Relaxed surfaces of TaMo4 (I4/m)

Miller indices refer to the conventional cell with roughly a = 7.1 Å, c = 3.2 Å. A slab's termination, or an adsorbate's site, needn't be the most stable one. Unless it was free, the lattice is the bulk crystal's, which may come from another functional.

A (130) slab (24 Mo and 6 Ta atoms), relaxed in r2SCAN:
30
Lattice="3.1765 0 0 1.5883 11.2365 0 0 0 26.1883" pbc="T T F"
Mo 3.176 2.24 7.543
Ta 1.588 8.99 7.492
Mo 1.588 0.058 7.583
Mo 1.587 4.48 7.613
Mo 3.176 6.709 7.572
Ta 1.588 2.245 9.737
Mo 3.176 4.515 9.727
Mo 1.588 6.75 9.68
Mo 3.176 8.991 9.724
Mo 1.588 11.207 9.71
Mo 3.176 2.242 12.001
Mo 1.588 4.475 11.977
Ta 3.176 6.75 11.973
Mo 1.588 9.018 11.963
Mo 3.177 11.225 11.951
Mo 1.589 2.267 14.211
Mo 3.177 4.5 14.187
Mo 1.588 6.754 14.237
Mo 3.177 8.961 14.226
Ta 1.589 11.229 14.215
Mo 3.177 2.227 16.462
Ta 1.589 4.497 16.451
Mo 3.177 6.772 16.478
Mo 1.589 8.987 16.464
Mo 3.177 11.229 16.508
Mo 3.177 0.033 18.617
Mo 1.589 2.262 18.575
Mo 3.177 4.502 18.646
Mo 1.589 6.684 18.605
Ta 3.177 8.989 18.697

A (211) slab (24 Mo and 6 Ta atoms), relaxed in r2SCAN:
30
Lattice="5.2702 0 0 -1.436 6.7745 0 0 0 26.1598" pbc="T T F"
Ta 0.469 2.719 7.498
Mo 3.306 4.073 7.548
Mo 0.985 5.459 7.55
Mo 2.902 1.344 7.567
Mo -1.423 6.753 7.575
Mo 1.443 0.703 9.685
Mo 4.3 2.014 9.714
Mo 1.931 3.382 9.708
Ta -0.474 4.738 9.709
Mo 2.38 6.107 9.694
Mo 2.853 1.362 11.945
Ta 0 0.003 11.964
Mo 0.494 2.729 11.951
Mo 3.346 4.047 11.969
Mo 0.979 5.415 11.968
Mo 1.46 0.67 14.215
Ta 4.313 2.029 14.195
Mo 1.898 3.391 14.192
Mo -0.469 4.759 14.191
Mo 2.382 6.077 14.209
Mo 0.013 0.017 16.446
Mo 2.87 1.328 16.474
Mo 0.497 2.699 16.466
Ta 3.351 4.068 16.45
Mo 0.946 5.424 16.452
Mo 1.411 0.687 18.593
Mo 4.3 2.053 18.584
Mo 1.892 3.347 18.61
Mo -0.43 4.733 18.612
Ta 2.408 6.087 18.661

A (110) slab (12 Mo and 3 Ta atoms), relaxed in r2SCAN with the first 5 atoms held:
15
Lattice="3.1765 0 0 1.5883 5.0251 0 0 0 28.9591" pbc="T T F"
Mo 1.588 1.017 12.475
Mo 1.588 4.008 13.434
Mo 3.177 2.033 14.45
Ta 1.588 0 15.467
Mo 1.588 2.992 16.484
Mo 3.178 0.917 7.641
Mo 3.177 4.101 8.409
Mo 1.589 2.037 9.389
Ta 1.588 5.018 10.459
Mo 3.177 2.985 11.456
Mo 3.176 1.015 17.502
Mo 3.176 4.022 18.449
Mo 1.588 2.022 19.487
Ta 1.588 4.96 20.525
Mo 3.176 2.998 21.282

A (100) slab (32 Mo and 8 Ta atoms), relaxed in r2SCAN with the first 18 atoms held:
40
Lattice="3.1765 0 0 0 14.2132 0 0 0 29.1132" pbc="T T F"
Mo 0 1.397 11.681
Mo 0 8.503 11.681
Ta 1.588 3.553 12.4
Ta 1.588 10.66 12.4
Mo 0 5.71 13.119
Mo 0 12.817 13.119
Mo 1.588 0.719 13.797
Mo 1.588 7.825 13.797
Mo 0 2.835 14.557
Mo 0 9.941 14.557
Mo 1.588 4.95 15.235
Mo 1.588 12.057 15.235
Ta 0 0 15.953
Ta 0 7.107 15.953
Mo 1.588 2.157 16.672
Mo 1.588 9.263 16.672
Mo 0 4.272 17.35
Mo 0 11.379 17.35
Mo 0 10.084 7.681
Mo 1.588 12.004 8.217
Mo 1.588 4.969 8.323
Ta 0 7.029 8.821
Ta 0 0.005 8.872
Mo 1.588 2.122 9.611
Mo 1.588 9.236 9.562
Mo 0 4.252 10.22
Mo 0 11.401 10.282
Mo 1.588 6.401 11.005
Mo 1.588 13.512 10.998
Mo 1.588 6.387 18.083
Mo 1.588 13.492 18.108
Mo 0 1.406 18.744
Mo 0 8.541 18.783
Ta 1.588 3.571 19.546
Ta 1.588 10.722 19.546
Mo 0 12.856 20.135
Mo 0 5.825 20.19
Mo 1.588 7.721 20.705
Mo 1.588 0.766 20.841
Mo 0 2.592 21.476

A (101) slab (20 Mo and 5 Ta atoms), relaxed in r2SCAN:
25
Lattice="5.2702 0 0 0.4787 5.2484 0 0 0 28.8136" pbc="T T F"
Mo 2.839 4.535 7.666
Mo 1.498 2.408 8.189
Ta 0.016 0.048 8.61
Mo 4.335 2.991 9.157
Mo 2.851 0.703 9.728
Mo 1.925 3.652 10.377
Mo 0.488 1.41 10.938
Ta 4.79 4.377 11.504
Mo 3.344 2.089 12.086
Mo 2.378 5.107 12.664
Mo 0.982 2.798 13.267
Mo 4.806 0.552 13.845
Ta 3.834 3.5 14.407
Mo 2.384 1.201 14.968
Mo 1.416 4.202 15.547
Mo 5.29 1.894 16.149
Mo 4.324 4.912 16.728
Ta 2.878 2.624 17.31
Mo 1.432 0.342 17.875
Mo 0.473 3.349 18.437
Mo 4.339 1.05 19.085
Mo 3.334 4.01 19.657
Ta 1.904 1.704 20.203
Mo 0.9 4.593 20.625
Mo 4.83 2.466 21.147

A (120) slab (28 Mo and 7 Ta atoms), relaxed in r2SCAN with the first 13 atoms held:
35
Lattice="3.1765 0 0 0 15.8909 0 0 0 25.6841" pbc="T T F"
Mo 1.588 9.213 10.895
Mo 0 7.018 11.234
Ta 1.588 4.767 11.556
Mo 0 2.517 11.878
Mo 1.588 0.322 12.217
Mo 0 13.98 12.484
Mo 1.588 11.785 12.823
Ta 0 9.535 13.145
Mo 1.588 7.284 13.467
Mo 0 5.089 13.806
Mo 1.588 2.856 14.073
Mo 0 0.661 14.413
Ta 1.588 14.302 14.734
Mo 0 1.721 7.619
Mo 1.588 15.616 7.805
Mo 0 13.418 8.194
Ta 1.588 11.115 8.394
Mo 0 8.896 8.792
Mo 1.588 6.691 9.136
Mo 0 4.508 9.329
Mo 1.588 2.28 9.603
Ta 0 0.005 10.018
Mo 1.588 13.63 10.282
Mo 0 11.44 10.623
Mo 0 12.058 15.06
Mo 1.588 9.854 15.405
Mo 0 7.642 15.636
Mo 1.588 5.414 16.012
Ta 0 3.107 16.355
Mo 1.588 0.86 16.552
Mo 0 14.602 16.912
Mo 1.588 12.397 17.147
Mo 0 10.177 17.496
Ta 1.588 7.944 17.874
Mo 0 5.774 17.972

A (341) slab (32 Mo and 8 Ta atoms), relaxed in r2SCAN:
40
Lattice="5.2702 0 0 -1.9195 11.7317 0 0 0 24.0262" pbc="T T F"
Mo 1.022 2.788 7.627
Ta 1.866 9.824 7.606
Mo 2.279 0.459 7.657
Mo -0.488 5.138 7.713
Mo 3.312 7.474 7.674
Ta 4.764 0.795 8.733
Mo 3.327 3.166 8.766
Mo 1.909 5.521 8.757
Mo 0.442 7.833 8.781
Mo -0.941 10.164 8.779
Mo 2.898 8.197 10.037
Mo 1.935 1.13 10.066
Ta 0.503 3.484 10.071
Mo -0.952 5.848 10.063
Mo 1.442 10.526 10.074
Ta 1.443 6.251 11.346
Mo -0.015 8.613 11.338
Mo -1.433 10.957 11.325
Mo 4.298 1.546 11.355
Mo 2.905 3.887 11.352
Mo 1.45 1.975 12.671
Mo -0.008 4.296 12.701
Mo 3.845 6.639 12.688
Ta 2.386 9.001 12.68
Mo 0.924 11.365 12.674
Ta 5.246 0.037 13.956
Mo 3.814 2.391 13.96
Mo 2.387 4.727 13.953
Mo 0.931 7.055 13.989
Mo -0.489 9.404 13.963
Mo -0.5 5.089 15.247
Mo 3.388 7.42 15.245
Mo 2.422 0.355 15.26
Ta 0.985 2.726 15.293
Mo 1.92 9.732 15.269
Mo -0.953 10.115 16.313
Mo 4.727 0.733 16.399
Mo 3.47 3.062 16.369
Ta 1.963 5.428 16.42
Mo 0.517 7.779 16.353

A (132) slab (32 Mo and 8 Ta atoms), relaxed in r2SCAN:
40
Lattice="5.2702 0 0 1.9146 11.7347 0 0 0 24.0091" pbc="T T F"
Ta 4.743 3.475 7.62
Mo 0.982 5.883 7.633
Mo 2.404 8.116 7.65
Mo 3.306 1.105 7.681
Mo 3.732 10.507 7.665
Mo 0.459 0.789 8.748
Ta 6.208 10.144 8.736
Mo 1.921 3.098 8.764
Mo 3.324 5.468 8.778
Mo 4.777 7.782 8.759
Mo 2.876 0.429 10.047
Mo 3.375 9.797 10.041
Mo 4.317 2.753 10.074
Ta 5.764 5.112 10.063
Mo 1.951 7.477 10.052
Ta 0.003 0.001 11.335
Mo 1.449 2.363 11.319
Mo 2.899 4.687 11.341
Mo 4.298 7.07 11.34
Mo 5.737 9.377 11.335
Mo 3.807 1.962 12.668
Mo 5.257 4.286 12.69
Ta 1.433 6.648 12.674
Mo 2.884 9.007 12.674
Mo 4.323 11.314 12.669
Ta 0.942 1.537 13.946
Mo 2.39 3.896 13.935
Mo 3.831 6.22 13.962
Mo 5.246 8.587 13.968
Mo 6.67 10.907 13.957
Mo 3.383 1.181 15.231
Mo 4.785 3.551 15.245
Mo 3.844 10.602 15.25
Mo 0.977 5.861 15.261
Ta 2.413 8.24 15.273
Mo 3.4 5.544 16.328
Mo 4.888 7.877 16.344
Mo 0.454 0.766 16.376
Ta 1.963 3.174 16.389
Mo 6.216 10.268 16.359

A (321) slab (28 Mo and 7 Ta atoms), relaxed in r2SCAN:
35
Lattice="5.2702 0 0 -2.3933 9.0879 0 0 0 26.3231" pbc="T T F"
Mo 1.099 4.017 7.655
Mo 3.232 2.806 7.965
Ta 0.455 1.514 8.188
Mo 2.862 0.213 8.564
Mo 2.86 7.981 8.891
Mo -0.008 6.754 9.158
Mo 2.361 5.374 9.434
Ta -0.461 4.052 9.786
Mo 1.94 2.697 10.196
Mo 4.298 1.398 10.514
Mo 1.431 0.115 10.804
Mo 1.415 7.873 11.116
Ta -1.426 6.559 11.476
Mo 0.995 5.239 11.826
Mo 3.354 3.918 12.176
Mo 0.49 2.642 12.496
Mo 2.855 1.314 12.84
Ta 0 0 13.162
Mo 0.022 7.774 13.483
Mo 2.387 6.446 13.827
Mo -0.477 5.17 14.147
Mo 1.882 3.849 14.497
Ta 4.302 2.528 14.847
Mo 1.462 1.215 15.207
Mo 1.446 8.972 15.519
Mo -1.421 7.689 15.809
Mo 0.937 6.391 16.127
Ta 3.338 5.036 16.537
Mo 0.516 3.714 16.889
Mo 2.885 2.334 17.165
Mo 0.017 1.107 17.432
Mo 0.015 8.874 17.759
Ta 2.422 7.574 18.135
Mo -0.356 6.282 18.359
Mo 1.778 5.071 18.668

A (301) slab (24 Mo and 6 Ta atoms), relaxed in r2SCAN with the first 12 atoms held:
30
Lattice="6.925 0 0 3.2785 6.0997 0 0 0 25.8879" pbc="T T F"
Mo 6.187 2.862 10.842
Mo 3.661 3.816 11.248
Ta 8.018 4.793 11.621
Mo 5.45 5.77 11.995
Mo 6.57 0.625 12.401
Mo 4.001 1.555 12.741
Mo 1.475 2.509 13.147
Ta 5.832 3.487 13.52
Mo 3.264 4.464 13.894
Mo 7.663 5.418 14.3
Mo 1.816 0.248 14.64
Mo 6.215 1.203 15.046
Mo 4.765 0.406 7.724
Ta 2.188 1.358 7.985
Mo 6.474 2.339 8.348
Mo 3.992 3.249 8.706
Mo 8.344 4.192 8.98
Mo 5.848 5.145 9.359
Ta 3.281 6.088 9.661
Mo 4.361 0.978 10.096
Mo 1.831 1.923 10.488
Ta 3.637 2.173 15.418
Mo 8.015 3.13 15.775
Mo 5.496 4.105 16.232
Mo 2.911 5.009 16.526
Mo 7.336 5.964 16.886
Ta 1.504 0.829 17.264
Mo 5.874 1.81 17.528
Mo 3.237 2.808 17.899
Mo 7.703 3.646 18.169

A (231) slab (28 Mo and 7 Ta atoms), relaxed in r2SCAN:
35
Lattice="5.2702 0 0 2.3933 9.0879 0 0 0 26.2464" pbc="T T F"
Mo 4.281 1.961 7.745
Mo 2.862 4.208 7.976
Ta 6.674 6.589 8.206
Mo 5.202 8.932 8.546
Mo 1.423 2.177 8.813
Mo 5.245 4.459 9.116
Mo 3.867 6.73 9.429
Ta 2.396 9.058 9.686
Mo 3.828 2.319 10.122
Mo 2.423 4.641 10.411
Mo 6.237 6.942 10.759
Mo 2.425 0.175 11.074
Ta 0.965 2.51 11.452
Mo 4.781 4.851 11.778
Mo 3.373 7.173 12.082
Mo 4.784 0.386 12.454
Mo 3.374 2.702 12.817
Ta 1.915 5.047 13.123
Mo 5.725 7.393 13.43
Mo 1.922 0.62 13.792
Mo 5.726 2.922 14.164
Mo 4.318 5.244 14.469
Ta 2.865 7.585 14.794
Mo 4.282 0.832 15.173
Mo 2.862 3.153 15.487
Mo 6.677 5.454 15.835
Mo 5.272 7.776 16.124
Ta 1.434 1.037 16.561
Mo 5.232 3.365 16.818
Mo 3.854 5.636 17.13
Mo 2.406 7.918 17.433
Mo 3.898 1.163 17.7
Ta 2.426 3.506 18.04
Mo 6.237 5.887 18.27
Mo 4.819 8.134 18.501

A (121) slab (48 Mo and 12 Ta atoms), relaxed in r2SCAN:
60
Lattice="5.2702 0 0 -2.3982 13.5489 0 0 0 28.3804" pbc="T T F"
Ta 2.793 13.537 7.703
Mo 1.399 11.246 8.124
Mo -0.035 4.414 8.198
Mo 3.757 2.178 8.488
Mo -0.079 8.954 8.518
Mo 3.883 6.576 8.904
Mo -0.007 13.347 8.866
Mo -1.458 11.113 9.231
Mo 2.393 4.367 9.282
Ta 0.945 2.037 9.609
Ta 2.401 8.795 9.646
Mo 0.962 6.504 10.079
Mo 2.377 13.277 10.192
Mo -0.493 4.206 10.6
Mo 0.954 10.988 10.591
Mo 3.366 1.886 11.028
Mo -0.453 8.672 10.998
Mo 3.388 6.395 11.441
Mo -0.486 13.153 11.482
Ta 1.914 4.073 11.943
Ta 3.349 10.832 11.949
Mo 0.464 1.748 12.42
Mo 1.908 8.516 12.394
Mo 0.461 6.256 12.833
Mo 1.882 13.023 12.858
Mo 4.328 3.912 13.304
Mo 0.494 10.685 13.307
Mo 2.886 1.634 13.731
Mo -0.938 8.418 13.729
Ta 2.885 6.1 14.188
Ta -0.975 12.863 14.192
Mo 1.422 3.779 14.65
Mo 2.848 10.544 14.651
Mo -0.02 1.501 15.076
Mo 1.416 8.277 15.073
Mo 0.027 5.939 15.523
Mo 1.449 12.706 15.547
Mo 3.844 3.665 15.96
Mo 0.002 10.447 15.986
Ta 2.394 1.341 16.437
Ta -1.439 8.13 16.431
Mo 2.395 5.81 16.898
Mo -1.479 12.568 16.94
Mo 0.942 3.527 17.352
Mo 2.363 10.291 17.382
Mo 4.801 1.207 17.78
Mo 0.955 7.974 17.79
Mo -0.467 5.685 18.188
Mo 0.948 12.458 18.301
Ta -0.491 10.167 18.734
Ta 3.363 3.376 18.771
Mo 1.915 1.046 19.099
Mo 3.368 7.849 19.15
Mo 1.917 5.616 19.514
Mo -1.973 12.386 19.476
Mo 0.55 3.236 19.892
Mo 1.988 10.008 19.862
Mo 4.343 0.999 20.182
Mo 0.511 7.717 20.256
Ta -0.884 5.425 20.678
